Relaxed surfaces of TiAuAl2 (P4/mmm)

Miller indices refer to the conventional cell with roughly a = 4.1 Å, c = 3.8 Å. A slab's termination, or an adsorbate's site, needn't be the most stable one. Unless it was free, the lattice is the bulk crystal's, which may come from another functional.

A (111) slab with H added as an adsorbate (Al8Au4HTi4), relaxed in RPBE with the first 8 atoms held:
17
Lattice="5.6545 0 0 2.6612 4.9891 0 0 0 21.682" pbc="T T F"
Au 1.533 0.92 6.007
Al 4.406 0.89 5.969
Al 2.859 3.469 5.969
Ti 5.668 3.401 6.298
Ti 2.917 1.75 8.28
Au 7.14 4.284 8.444
Al 5.745 1.73 8.49
Al 4.23 4.255 8.49
Al 3.202 0.245 10.719
Al 1.724 2.709 10.72
Au 4.513 2.707 10.719
Ti 0.361 0.217 10.874
Ti 6.009 3.605 12.98
Au 1.744 1.045 13.147
Al 4.565 1.123 13.175
Al 3.139 3.5 13.175
H 7.286 4.365 14.132

A (111) slab with H added as an adsorbate (Al8Au4HTi4), relaxed in RPBE with the first 8 atoms held:
17
Lattice="5.6545 0 0 2.6612 4.9891 0 0 0 21.682" pbc="T T F"
Au 1.533 0.92 6.007
Al 4.406 0.89 5.969
Al 2.859 3.469 5.969
Ti 5.668 3.401 6.298
Ti 2.917 1.75 8.28
Au 7.14 4.284 8.444
Al 5.745 1.73 8.49
Al 4.23 4.255 8.49
Al 3.208 0.233 10.698
Al 1.713 2.72 10.692
Au 4.442 2.666 10.779
Ti 0.393 0.234 10.863
Ti 5.986 3.586 12.923
Au 1.877 1.127 13.128
Al 4.634 1.083 13.175
Al 3.143 3.564 13.168
H 4.657 2.824 14.039

A (111) slab with OH added as an adsorbate (Al8Au4HOTi4), relaxed in RPBE with the first 8 atoms held:
18
Lattice="5.6545 0 0 2.6612 4.9891 0 0 0 21.682" pbc="T T F"
Au 1.533 0.92 6.007
Al 4.406 0.89 5.969
Al 2.859 3.469 5.969
Ti 5.668 3.401 6.298
Ti 2.917 1.75 8.28
Au 7.14 4.284 8.444
Al 5.745 1.73 8.49
Al 4.23 4.255 8.49
Al 3.192 0.192 10.676
Au 4.511 2.699 10.691
Al 1.732 2.678 10.762
Ti 0.326 0.187 10.886
Au 1.852 0.952 13.038
Al 4.607 1.289 13.031
Ti 6.133 3.653 13.044
Al 3.27 3.604 13.269
O 7.519 3.684 14.582
H 1.846 2.896 15.156

A (111) slab with OH added as an adsorbate (Al8Au4HOTi4), relaxed in RPBE with the first 8 atoms held:
18
Lattice="5.6545 0 0 2.6612 4.9891 0 0 0 21.682" pbc="T T F"
Au 1.533 0.92 6.007
Al 4.406 0.89 5.969
Al 2.859 3.469 5.969
Ti 5.668 3.401 6.298
Ti 2.917 1.75 8.28
Au 7.14 4.284 8.444
Al 5.745 1.73 8.49
Al 4.23 4.255 8.49
Al 3.198 0.238 10.718
Al 1.715 2.71 10.719
Au 4.503 2.702 10.693
Ti 0.34 0.204 10.891
Ti 6.015 3.609 12.962
Au 1.828 1.096 13.079
Al 4.626 1.177 13.191
Al 3.215 3.529 13.192
O 7.399 4.435 14.375
H 7.243 4.337 15.333

A (111) slab with OH added as an adsorbate (Al8Au4HOTi4), relaxed in RPBE with the first 8 atoms held:
18
Lattice="5.6545 0 0 2.6612 4.9891 0 0 0 21.682" pbc="T T F"
Au 1.533 0.92 6.007
Al 4.406 0.89 5.969
Al 2.859 3.469 5.969
Ti 5.668 3.401 6.298
Ti 2.917 1.75 8.28
Au 7.14 4.284 8.444
Al 5.745 1.73 8.49
Al 4.23 4.255 8.49
Al 3.189 0.187 10.734
Al 1.666 2.73 10.726
Au 4.479 2.689 10.72
Ti 0.358 0.216 10.857
Al 4.574 1.17 13.047
Au 1.785 1.096 13.051
Al 3.177 3.495 13.051
Ti 5.994 3.615 13.347
O 6.085 3.788 15.159
H 5.852 4.34 15.915
